Relaxed structures: P21/m ZrS3(001) on R-3c GaF3(01-12)

4 cells of ZrS3(001) on 3 of GaF3(01-12), with [100] along [01-1-1]; the film is strained by +1.2% and −0.4% in the plane and +0.1% along its normal. The learned potential PET-MAD placed the film on the substrate, for up to three pairs of terminations. DFT then relaxed up to 6 Å on each side of the interface, with the rest of the substrate held and the rest of the film rigid, and the same atoms of each slab alone.

The interface (108 F, 36 Ga, 72 S and 24 Zr atoms), relaxed in r2SCAN+rVV10:
240
Lattice="0 5.2051 0 -14.4874 0 0 0 0 60.48" pbc="T T F"
F -12.692 4.509 6.582
F -7.863 4.509 6.582
F -3.034 4.509 6.582
F -11 2.786 7.8
F -6.17 2.786 7.8
F -1.341 2.786 7.8
F -10.452 0.238 7.858
F -5.623 0.238 7.858
F -0.794 0.238 7.858
Ga -12.028 4.38 8.191
Ga -7.199 4.38 8.191
Ga -2.37 4.38 8.191
Ga -9.661 1.753 8.529
Ga -4.832 1.753 8.529
Ga -0.003 1.753 8.529
F -12.926 0.807 8.795
F -8.097 0.807 8.795
F -3.268 0.807 8.795
F -13.514 3.287 8.806
F -8.685 3.287 8.806
F -3.856 3.287 8.806
F -11.461 4.224 10.055
F -6.631 4.224 10.055
F -1.802 4.224 10.055
F -10.379 1.61 10.214
F -5.55 1.61 10.214
F -0.721 1.61 10.214
F -12.97 2.462 11.42
F -8.141 2.462 11.42
F -3.312 2.462 11.42
F -13.597 5.069 11.415
F -8.768 5.069 11.415
F -3.938 5.069 11.415
Ga -14.481 1.45 11.937
Ga -9.652 1.45 11.937
Ga -4.822 1.45 11.937
Ga -12.062 4.059 11.861
Ga -7.233 4.059 11.861
Ga -2.404 4.059 11.861
F -11.194 0.453 12.378
F -6.365 0.453 12.378
F -1.536 0.453 12.378
F -10.537 3.056 12.378
F -5.708 3.056 12.378
F -0.879 3.056 12.378
F -13.83 1.268 13.663
F -9.001 1.268 13.663
F -4.172 1.268 13.663
F -12.73 3.871 13.663
F -7.901 3.871 13.663
F -3.072 3.871 13.663
F -11.194 2.083 14.948
F -6.365 2.083 14.948
F -1.536 2.083 14.948
F -10.537 4.686 14.948
F -5.708 4.686 14.948
F -0.879 4.686 14.948
Ga -9.658 1.087 15.429
Ga -4.829 1.087 15.429
Ga 0 1.087 15.429
Ga -12.073 3.69 15.429
Ga -7.244 3.69 15.429
Ga -2.415 3.69 15.429
F -12.951 0.091 15.909
F -8.122 0.091 15.909
F -3.293 0.091 15.909
F -13.609 2.693 15.909
F -8.78 2.693 15.909
F -3.95 2.693 15.909
F -10.316 0.906 17.195
F -5.486 0.906 17.195
F -0.657 0.906 17.195
F -11.415 3.508 17.195
F -6.586 3.508 17.195
F -1.757 3.508 17.195
F -12.951 1.721 18.48
F -8.122 1.721 18.48
F -3.293 1.721 18.48
F -13.609 4.324 18.48
F -8.78 4.324 18.48
F -3.95 4.324 18.48
Ga -9.658 0.725 18.96
Ga -4.829 0.725 18.96
Ga 0 0.725 18.96
Ga -12.073 3.327 18.96
Ga -7.244 3.327 18.96
Ga -2.415 3.327 18.96
F -10.537 2.331 19.441
F -5.708 2.331 19.441
F -0.879 2.331 19.441
F -11.194 4.934 19.441
F -6.365 4.934 19.441
F -1.536 4.934 19.441
F -13.83 0.543 20.726
F -9.001 0.543 20.726
F -4.172 0.543 20.726
F -12.73 3.146 20.726
F -7.901 3.146 20.726
F -3.072 3.146 20.726
F -11.194 1.359 22.011
F -6.365 1.359 22.011
F -1.536 1.359 22.011
F -10.537 3.961 22.011
F -5.708 3.961 22.011
F -0.879 3.961 22.011
Ga -9.667 0.359 22.52
Ga -4.837 0.359 22.518
Ga -0.011 0.357 22.527
Ga -12.079 2.966 22.453
Ga -7.248 2.965 22.456
Ga -2.419 2.966 22.452
F -13.594 1.958 22.96
F -8.762 1.957 22.964
F -3.938 1.961 22.952
F -12.961 4.555 22.968
F -8.132 4.553 22.967
F -3.304 4.556 22.965
F -11.366 2.797 24.179
F -6.536 2.796 24.187
F -1.687 2.803 24.171
F -10.28 0.199 24.317
F -5.47 0.187 24.308
F -0.624 0.193 24.324
F -3.378 1.111 25.481
F -3.991 3.575 25.541
F -13.061 1.113 25.576
F -8.224 1.127 25.616
F -13.673 3.583 25.574
F -8.798 3.614 25.585
Ga -2.424 2.643 25.847
Ga -12.1 2.657 25.863
Ga -7.242 2.663 25.883
Ga -4.856 0.027 26.129
Ga -9.733 0.034 26.162
Ga -0.057 0.018 26.181
F -11.318 4.196 26.48
F -6.421 4.175 26.534
F -1.628 4.163 26.505
F -10.744 1.641 26.58
F -5.889 1.613 26.58
F -1.099 1.604 26.594
F -4.064 5.114 27.678
F -13.84 5.069 27.772
F -9.118 5.065 27.782
S -11.831 1.264 30.122
S -1.007 1.268 30.142
S -11.842 3.339 30.072
S -8.202 3.309 30.08
S -4.606 3.317 30.101
S -0.992 3.341 30.093
S -8.187 1.24 30.215
S -4.622 1.248 30.228
Zr -13.658 2.319 31.675
Zr -10.03 2.323 31.688
Zr -6.409 2.336 31.737
Zr -2.793 2.328 31.712
S -13.654 4.923 32.569
S -10.034 4.924 32.574
S -6.411 4.928 32.592
S -2.788 4.926 32.583
S -11.849 2.325 33.552
S -8.239 2.331 33.58
S -4.592 2.331 33.591
S -0.966 2.326 33.563
Zr -11.844 4.927 34.447
Zr -8.222 4.927 34.447
Zr -4.6 4.927 34.447
Zr -0.978 4.927 34.447
S -13.655 0.764 36.013
S -10.033 0.764 36.013
S -6.411 0.764 36.013
S -2.789 0.764 36.013
S -13.655 3.904 36.033
S -10.033 3.904 36.033
S -6.411 3.904 36.033
S -2.789 3.904 36.033
S -11.844 0.104 39.088
S -8.222 0.104 39.088
S -4.6 0.104 39.088
S -0.978 0.104 39.088
S -11.844 2.169 39.067
S -8.222 2.169 39.067
S -4.6 2.169 39.067
S -0.978 2.169 39.067
Zr -13.655 1.146 40.653
Zr -10.033 1.146 40.653
Zr -6.411 1.146 40.653
Zr -2.789 1.146 40.653
S -13.654 3.747 41.533
S -10.033 3.747 41.533
S -6.411 3.747 41.533
S -2.789 3.747 41.533
S -11.844 1.146 42.524
S -8.222 1.146 42.524
S -4.6 1.146 42.524
S -0.978 1.146 42.524
Zr -11.844 3.747 43.404
Zr -8.222 3.747 43.404
Zr -4.6 3.747 43.404
Zr -0.978 3.747 43.404
S -13.655 2.724 44.99
S -10.033 2.724 44.99
S -6.411 2.724 44.99
S -2.789 2.724 44.99
S -13.655 4.79 44.969
S -10.033 4.79 44.969
S -6.411 4.79 44.969
S -2.789 4.79 44.969
S -11.844 0.99 48.024
S -8.222 0.99 48.024
S -4.6 0.99 48.024
S -0.978 0.99 48.024
S -11.844 4.129 48.045
S -8.222 4.129 48.045
S -4.6 4.129 48.045
S -0.978 4.129 48.045
Zr -13.655 5.171 49.61
Zr -10.033 5.171 49.61
Zr -6.411 5.171 49.61
Zr -2.789 5.171 49.61
S -13.655 2.568 50.502
S -10.033 2.568 50.502
S -6.412 2.568 50.502
S -2.79 2.568 50.502
S -11.844 5.175 51.473
S -8.222 5.175 51.473
S -4.6 5.175 51.473
S -0.978 5.175 51.473
Zr -11.845 2.572 52.367
Zr -8.223 2.572 52.367
Zr -4.602 2.572 52.367
Zr -0.98 2.572 52.367
S -13.654 1.538 53.948
S -10.032 1.538 53.948
S -6.41 1.538 53.948
S -2.788 1.538 53.948
S -13.661 3.605 53.941
S -10.039 3.605 53.941
S -6.417 3.605 53.941
S -2.795 3.605 53.941

The strained slab of P21/m ZrS3(001) alone (72 S and 24 Zr atoms), relaxed in r2SCAN+rVV10:
96
Lattice="0 5.2051 0 -14.4874 0 0 0 0 38.4" pbc="T T F"
S -11.847 1.305 7.296
S -8.225 1.305 7.296
S -4.603 1.305 7.296
S -0.981 1.305 7.296
S -11.851 3.377 7.298
S -8.229 3.377 7.299
S -4.607 3.377 7.298
S -0.986 3.377 7.298
Zr -13.66 2.34 8.87
Zr -10.038 2.34 8.87
Zr -6.416 2.339 8.87
Zr -2.795 2.34 8.87
S -13.66 4.941 9.749
S -10.038 4.941 9.749
S -6.416 4.941 9.749
S -2.794 4.941 9.749
S -11.849 2.34 10.742
S -8.227 2.34 10.742
S -4.605 2.34 10.742
S -0.984 2.34 10.742
Zr -11.849 4.941 11.619
Zr -8.227 4.941 11.619
Zr -4.605 4.941 11.619
Zr -0.983 4.941 11.619
S -13.66 0.779 13.185
S -10.038 0.779 13.185
S -6.416 0.779 13.185
S -2.794 0.779 13.185
S -13.659 3.918 13.205
S -10.038 3.918 13.205
S -6.416 3.918 13.205
S -2.794 3.918 13.205
S -11.848 2.184 16.239
S -8.227 2.184 16.239
S -4.605 2.184 16.239
S -0.983 2.184 16.239
S -11.849 0.118 16.26
S -8.227 0.118 16.26
S -4.605 0.118 16.26
S -0.983 0.118 16.26
Zr -13.66 1.161 17.825
Zr -10.038 1.161 17.825
Zr -6.416 1.161 17.825
Zr -2.794 1.161 17.825
S -13.659 3.762 18.705
S -10.038 3.762 18.705
S -6.416 3.762 18.705
S -2.794 3.762 18.705
S -11.849 1.161 19.696
S -8.227 1.161 19.696
S -4.605 1.161 19.696
S -0.983 1.161 19.696
Zr -11.849 3.762 20.576
Zr -8.227 3.762 20.576
Zr -4.605 3.762 20.576
Zr -0.983 3.762 20.576
S -13.66 4.804 22.141
S -10.038 4.804 22.141
S -6.416 4.804 22.141
S -2.794 4.804 22.141
S -13.659 2.739 22.162
S -10.038 2.739 22.162
S -6.416 2.739 22.162
S -2.794 2.739 22.162
S -11.848 1.004 25.196
S -8.227 1.004 25.196
S -4.605 1.004 25.196
S -0.983 1.004 25.196
S -11.849 4.144 25.217
S -8.227 4.144 25.217
S -4.605 4.144 25.217
S -0.983 4.144 25.217
Zr -13.66 5.186 26.782
Zr -10.038 5.186 26.782
Zr -6.416 5.186 26.782
Zr -2.794 5.186 26.782
S -13.66 2.582 27.674
S -10.038 2.582 27.674
S -6.416 2.582 27.674
S -2.795 2.582 27.674
S -11.849 5.189 28.645
S -8.227 5.189 28.645
S -4.605 5.189 28.645
S -0.983 5.189 28.645
Zr -11.85 2.586 29.539
Zr -8.228 2.586 29.539
Zr -4.607 2.586 29.539
Zr -0.985 2.586 29.539
S -13.659 1.553 31.119
S -10.037 1.553 31.119
S -6.415 1.553 31.119
S -2.793 1.553 31.119
S -13.666 3.619 31.113
S -10.044 3.619 31.113
S -6.422 3.619 31.113
S -2.8 3.619 31.113
